Relaxed crystal structures

Sr3Nb5O15 (P4/mbm), relaxed in r2SCAN:
{"group": "P4/mbm", "cell": {"a": 12.461, "c": 3.948}, "sites": [["Sr", "2a", 0, 0, 0], ["Sr", "4g", 0.1636, 0.6636, 0], ["Nb", "2c", 0, 0.5, 0.5], ["Nb", "8j", 0.0817, 0.21, 0.5], ["O", "2d", 0, 0.5, 0], ["O", "4h", 0.2676, 0.7676, 0.5], ["O", "8i", 0.0836, 0.2059, 0], ["O", "8j", 0.0085, 0.6591, 0.5], ["O", "8j", 0.0622, 0.8643, 0.5]]}

Ba2NbMoO6 (I41/amd), relaxed in r2SCAN:
{"group": "I4_1/amd", "origin": 2, "cell": {"a": 8.185, "c": 16.342}, "sites": [["Ba", "16g", 0.2438, 0.4938, 0.875], ["Mo", "8e", 0, 0.25, 0.0001], ["Nb", "8e", 0, 0.25, 0.5005], ["O", "4a", 0, 0.75, 0.125], ["O", "4b", 0, 0.25, 0.375], ["O", "8c", 0, 0, 0], ["O", "8d", 0, 0, 0.5], ["O", "8e", 0, 0.25, 0.1291], ["O", "16h", 0, 0.0068, 0.2516]]}

KBaNbMoO6 (Fddd), relaxed in r2SCAN:
{"group": "Fddd", "origin": 2, "cell": {"a": 11.373, "b": 11.377, "c": 16.141}, "sites": [["Ba", "16e", 0.3732, 0.125, 0.125], ["K", "16f", 0.125, 0.3742, 0.125], ["Mo", "16g", 0.125, 0.125, 0.0016], ["Nb", "16g", 0.125, 0.125, 0.4985], ["O", "8a", 0.125, 0.125, 0.125], ["O", "8b", 0.125, 0.125, 0.625], ["O", "16c", 0, 0, 0], ["O", "16d", 0.5, 0.5, 0.5], ["O", "16g", 0.125, 0.125, 0.8739], ["O", "32h", 0.2515, 0.9985, -0.0001]]}

KSrNbVO6 (Fddd), relaxed in r2SCAN:
{"group": "Fddd", "origin": 2, "cell": {"a": 11.123, "b": 11.12, "c": 15.616}, "sites": [["Sr", "16e", 0.3669, 0.125, 0.125], ["K", "16f", 0.125, 0.3724, 0.125], ["V", "16g", 0.125, 0.125, 0.0036], ["Nb", "16g", 0.125, 0.125, 0.497], ["O", "8a", 0.125, 0.125, 0.125], ["O", "8b", 0.125, 0.125, 0.625], ["O", "16c", 0, 0, 0], ["O", "16d", 0.5, 0.5, 0.5], ["O", "16g", 0.125, 0.125, 0.8781], ["O", "32h", 0.2492, 0.0016, 0.0014]]}

K3Sr5Nb4V4O24 (C2), relaxed in r2SCAN:
{"group": "C2", "cell": {"a": 11.185, "b": 11.172, "c": 9.622, "beta": 125.46}, "sites": [["Sr", "4c", 0.2403, 0, -0.002], ["Sr", "4c", 0.2586, 0.7492, 0.5013], ["Sr", "2a", 0, 0.2439, 0], ["K", "2a", 0, 0.7536, 0], ["K", "2b", 0, 0.0022, 0.5], ["K", "2b", 0, 0.4973, 0.5], ["V", "4c", 0.1271, -0.0031, 0.2437], ["V", "4c", 0.3829, 0.7465, 0.2577], ["Nb", "4c", 0.3711, 0.0011, 0.7434], ["Nb", "4c", 0.8747, 0.7512, 0.245], ["O", "2a", 0, 0.0031, 0], ["O", "2b", 0, 0.2493, 0.5], ["O", "2a", 0, 0.4911, 0], ["O", "2b", 0, 0.7465, 0.5], ["O", "4c", 0.2455, 0.8826, 0.2539], ["O", "4c", 0.0028, 0.124, 0.2466], ["O", "4c", 0.7484, 0.8728, 0.2479], ["O", "4c", 0.4934, 0.1232, 0.241], ["O", "4c", 0.2493, 0.0043, 0.4989], ["O", "4c", 0.7414, 0.755, 0.9905], ["O", "4c", 0.2435, 0.1277, 0.2393], ["O", "4c", 0.9988, 0.8741, 0.2487], ["O", "4c", 0.5061, 0.8706, 0.2538], ["O", "4c", 0.2497, 0.6251, 0.2482]]}

NaSrNbVO6 (I4122), relaxed in r2SCAN:
{"group": "I4_122", "cell": {"a": 7.774, "c": 15.627}, "sites": [["Sr", "8d", 0.244, 0.244, 0], ["Na", "8e", -0.2406, 0.2406, 0], ["V", "8c", 0, 0, 0.1212], ["Nb", "8c", 0, 0, 0.3718], ["O", "4a", 0, 0, 0], ["O", "4b", 0, 0, 0.5], ["O", "8c", 0, 0, 0.2474], ["O", "8f", 0.0236, 0.25, 0.125], ["O", "8f", 0.4678, 0.25, 0.125], ["O", "16g", 0.2474, -0.0193, 0.1232]]}

NaSrNbVO6 (Fdd2), relaxed in r2SCAN:
{"group": "Fdd2", "cell": {"a": 11.098, "b": 15.475, "c": 11.074}, "sites": [["Sr", "8a", 0, 0, 0.242], ["Sr", "8a", 0, 0, 0.753], ["Na", "16b", 0.2437, 0.0008, 0.9968], ["V", "16b", 0.0134, 0.1222, 0.0064], ["Nb", "16b", 0.0003, 0.3717, -0.0059], ["O", "8a", 0, 0, 0.0119], ["O", "8a", 0, 0, 0.5215], ["O", "16b", 0.0017, 0.247, 0.9709], ["O", "16b", 0.1192, 0.1348, 0.1177], ["O", "16b", 0.6226, 0.1399, 0.1225], ["O", "16b", 0.8741, 0.1337, 0.1196], ["O", "16b", 0.1232, 0.1115, 0.8714]]}

KSrRhNbO6 (Fddd), relaxed in PBEsol:
{"group": "Fddd", "origin": 2, "cell": {"a": 11.15, "b": 11.165, "c": 15.772}, "sites": [["Sr", "16e", 0.3632, 0.125, 0.125], ["K", "16f", 0.125, 0.3712, 0.125], ["Rh", "16g", 0.125, 0.125, 0.0001], ["Nb", "16g", 0.125, 0.125, 0.4989], ["O", "8a", 0.125, 0.125, 0.125], ["O", "8b", 0.125, 0.125, 0.625], ["O", "16c", 0, 0, 0], ["O", "16d", 0.5, 0.5, 0.5], ["O", "16g", 0.125, 0.125, 0.8757], ["O", "32h", 0.2515, 0.9991, -0.0001]]}

K3BaNb2Mo2O12 (Fdd2), relaxed in r2SCAN:
{"group": "Fdd2", "cell": {"a": 11.297, "b": 15.936, "c": 11.299}, "sites": [["Ba", "8a", 0, 0, 0.2501], ["K", "8a", 0, 0, 0.7501], ["K", "16b", 0.25, -0.0003, 0.0002], ["Mo", "16b", 0.0006, 0.1231, -0.0014], ["Nb", "16b", 0.003, 0.3737, 1.0024], ["O", "8a", 0, 0, -0.0006], ["O", "8a", 0, 0, 0.4982], ["O", "16b", -0.0008, 0.2484, 0], ["O", "16b", 0.1249, 0.1243, 0.1245], ["O", "16b", 0.625, 0.1259, 0.1245], ["O", "16b", 0.8749, 0.124, 0.1245], ["O", "16b", 0.1246, 0.1242, 0.8748]]}

BaLaTiNbO6 (Fdd2), relaxed in PBEsol:
{"group": "Fdd2", "cell": {"a": 11.301, "b": 15.959, "c": 11.34}, "sites": [["La", "8a", 0, 0, 0.243], ["La", "8a", 0, 0, 0.7795], ["Ba", "16b", 0.2497, -0.0001, 1.01], ["Ti", "16b", 0, 0.1256, 0.0095], ["Nb", "16b", -0.0006, 0.3748, 0.0099], ["O", "8a", 0, 0, 0.0218], ["O", "8a", 0, 0, 0.5323], ["O", "16b", 0.0025, 0.2484, 0.9995], ["O", "16b", 0.1261, 0.1299, 0.1331], ["O", "16b", 0.6284, 0.1347, 0.1324], ["O", "16b", 0.8766, 0.1297, 0.1325], ["O", "16b", 0.1201, 0.1158, 0.8829]]}

K5Ba3Nb4Mo4O24 (C2), relaxed in r2SCAN:
{"group": "C2", "cell": {"a": 11.329, "b": 11.326, "c": 9.824, "beta": 125.29}, "sites": [["K", "4c", 0.2499, 0, 0.0009], ["K", "4c", 0.2499, 0.7509, 0.4986], ["K", "2a", 0, 0.2502, 0], ["Ba", "2a", 0, 0.7522, 0], ["Ba", "2b", 0, 0.0008, 0.5], ["Ba", "2b", 0, 0.4987, 0.5], ["Mo", "4c", 0.1213, 0.0031, 0.2453], ["Mo", "4c", 0.3775, 0.7492, 0.2511], ["Nb", "4c", 0.3752, -0.0013, 0.7495], ["Nb", "4c", 0.8703, 0.75, 0.2454], ["O", "2a", 0, 0.0013, 0], ["O", "2b", 0, 0.2498, 0.5], ["O", "2a", 0, 0.5023, 0], ["O", "2b", 0, 0.7505, 0.5], ["O", "4c", 0.2496, 0.8758, 0.2489], ["O", "4c", -0.0002, 0.1258, 0.2496], ["O", "4c", 0.7512, 0.8762, 0.2517], ["O", "4c", 0.4997, 0.1255, 0.2498], ["O", "4c", 0.249, 0.0011, 0.4987], ["O", "4c", 0.7502, 0.7501, 0.9995], ["O", "4c", 0.2505, 0.1253, 0.2501], ["O", "4c", 0.9982, 0.8761, 0.2482], ["O", "4c", 0.5009, 0.8765, 0.2517], ["O", "4c", 0.2499, 0.6247, 0.2498]]}

Ca2Nb2O6F (Fd-3m), relaxed in PBEsol:
{"group": "Fd-3m", "origin": 2, "cell": {"a": 10.31}, "sites": [["Ca", "16d", 0.5, 0.5, 0.5], ["Nb", "16c", 0, 0, 0], ["O", "48f", 0.3329, 0.125, 0.125], ["F", "8b", 0.375, 0.375, 0.375]]}

NaSrNbVO6 (P21), relaxed in r2SCAN:
{"group": "P2_1", "cell": {"a": 5.498, "b": 5.507, "c": 7.813, "beta": 90.05}, "sites": [["Na", "2a", 0.7548, 0.015, 0], ["Sr", "2a", 0.7522, 1.0112, 0.4984], ["V", "2a", 0.2625, 0.0097, 0.7517], ["Nb", "2a", 0.7601, 0.5113, 0.7626], ["O", "2a", 0.793, 0.4946, 0.0038], ["O", "2a", 0.7137, 0.4913, 0.4994], ["O", "2a", 0.5055, 0.2139, 0.7676], ["O", "2a", -0.0109, 0.7651, 0.7285], ["O", "2a", 0.4765, 0.7209, 0.7661], ["O", "2a", 1.0105, 0.2546, 0.7261]]}

NaSrNbVO6 (P21), relaxed in r2SCAN:
{"group": "P2_1", "cell": {"a": 5.492, "b": 7.988, "c": 5.449, "beta": 89.43}, "sites": [["Na", "2a", 1.0031, 0.265, 0.0075], ["Sr", "2a", 0.5056, 0.2449, 0.5105], ["V", "2a", 0.4928, 0.016, 0.0039], ["Nb", "2a", 0.0003, -0.0051, 0.4985], ["O", "2a", 0.0337, 0.2338, 0.4627], ["O", "2a", 0.4551, 0.2243, 1.0279], ["O", "2a", 0.7252, -0.0153, 0.267], ["O", "2a", 0.2736, 0.9785, 0.7302], ["O", "2a", 0.7597, 0.0163, 0.7658], ["O", "2a", 0.2378, 0.9462, 0.2334]]}
